Relaxed surfaces of RbMo2O4 (P-1)

Miller indices refer to the conventional cell with roughly a = 5.8 Å, b = 5.0 Å, c = 7.2 Å, alpha = 82.8°, beta = 78.1°, gamma = 89.8°. A slab's termination, or an adsorbate's site, needn't be the most stable one. Unless it was free, the lattice is the bulk crystal's, which may come from another functional.

A (212) slab (20 Mo, 40 O and 10 Rb atoms), relaxed in r2SCAN:
70
Lattice="8.2169 0 0 -4.1105 10.7072 0 0 0 27.7437" pbc="T T F"
O 4.015 9.963 8.025
Rb 5.266 6.249 8.083
O 0.645 2.152 8.179
O 0.72 5.226 8.153
O 2.839 7.38 8.266
Mo 0.739 3.654 9.235
Mo -0.087 0.637 9.427
Mo 1.854 6.118 9.414
Mo 3.117 9.02 9.451
O 1.645 0.208 10.233
O 3.608 5.491 10.172
Rb -0.913 8.703 10.222
O 2.266 2.973 10.427
O 4.604 8.231 10.384
Rb 4.782 2.085 10.546
O -0.294 2.4 10.533
O 1.76 7.805 10.524
O 2.507 10.625 10.577
O 0.383 5.34 10.657
Mo 2.179 4.717 11.452
Mo 4.295 10.007 11.515
Mo 1.312 1.618 11.728
Mo 3.432 6.957 11.733
Rb -1.491 4.206 12.35
O 3.153 1.137 12.539
O 5.231 6.436 12.538
O 3.774 3.962 12.631
O -2.353 9.322 12.658
O 1.17 3.406 12.814
O 3.21 8.743 12.788
O -0.039 0.753 12.972
O 2.027 6.088 12.974
Rb 0.408 8.206 13.226
Mo 1.78 0.336 13.878
Mo 2.756 2.63 13.889
Mo 3.833 5.652 13.855
Mo 4.809 7.947 13.866
Rb 6.181 0.076 14.518
O 4.562 2.194 14.77
O -1.589 7.529 14.771
O 5.419 4.876 14.93
O -0.731 10.247 14.956
O 2.815 4.32 15.113
O -3.385 9.667 15.086
O 1.358 1.846 15.205
O 3.436 7.145 15.204
Rb -0.136 4.076 15.393
Mo 3.158 1.325 16.01
Mo 5.277 6.664 16.015
Mo -1.816 8.983 16.228
Mo 4.41 3.565 16.291
O 6.206 2.942 17.087
O 4.829 0.477 17.22
O -1.334 5.883 17.21
Rb 1.807 6.197 17.197
O -0.028 8.365 17.167
O 4.323 5.309 17.317
O 1.985 0.052 17.36
O 4.944 8.074 17.511
Rb 3.392 10.287 17.522
O 2.981 2.791 17.572
Mo 4.735 2.164 18.33
Mo -1.541 7.645 18.317
Mo -0.639 9.97 18.293
Mo 5.85 4.629 18.509
O 3.75 0.903 19.478
O 5.869 3.057 19.59
O -2.272 6.131 19.564
Rb 1.324 2.033 19.661
O -1.537 9.027 19.718

A (1-11) slab (16 Mo, 32 O and 8 Rb atoms), relaxed in r2SCAN:
56
Lattice="8.2169 0 0 2.4827 7.2275 0 0 0 29.1718" pbc="T T F"
O 3.873 7.045 7.938
O 9.099 4.869 8.306
Mo 2.502 5.862 8.561
O 3.396 4.163 8.688
Rb 6.125 3.713 8.786
O 8.169 2.078 9.383
Mo 1.704 3.117 9.385
O 2.999 1.612 9.66
Mo 1.148 0.611 9.771
Rb 7.313 6.853 9.8
O 10.173 6.589 10.274
O 4.727 6.219 10.643
Mo 3.161 4.853 10.782
O 1.364 3.921 11.172
O 4.662 3.409 11.262
Mo 2.848 2.482 11.544
O 1.311 1.111 11.78
O 3.885 0.785 12.296
Rb 6.76 0.279 12.641
Mo 4.803 6.694 12.639
O 3.013 5.669 12.721
O 6.186 5.213 12.96
Mo 4.354 4.201 13.113
Rb 8.007 3.262 13.234
O 2.732 2.899 13.549
O 5.315 2.571 14.006
Mo 3.773 1.243 14.348
O 1.949 0.305 14.446
O 7.664 6.951 14.726
Mo 5.84 6.013 14.823
O 4.298 4.685 15.166
O 6.881 4.356 15.623
Rb 1.606 3.994 15.937
Mo 5.26 3.055 16.059
O 3.427 2.043 16.211
Mo 4.81 0.562 16.533
O 6.6 1.587 16.45
Rb 2.853 6.977 16.531
O 5.728 6.471 16.876
O 8.302 6.144 17.392
Mo 6.765 4.774 17.627
O 4.951 3.847 17.91
O 8.249 3.335 18
Mo 6.452 2.403 18.39
O 4.886 1.037 18.528
O 7.657 0.667 18.897
Rb 2.3 0.402 19.372
Mo 8.465 6.645 19.401
O 6.614 5.644 19.512
Mo 7.909 4.139 19.787
O 9.661 5.177 19.788
Rb 3.488 3.543 20.386
O 6.217 3.093 20.484
Mo 7.111 1.394 20.611
O 8.731 2.387 20.865
O 5.74 0.211 21.234
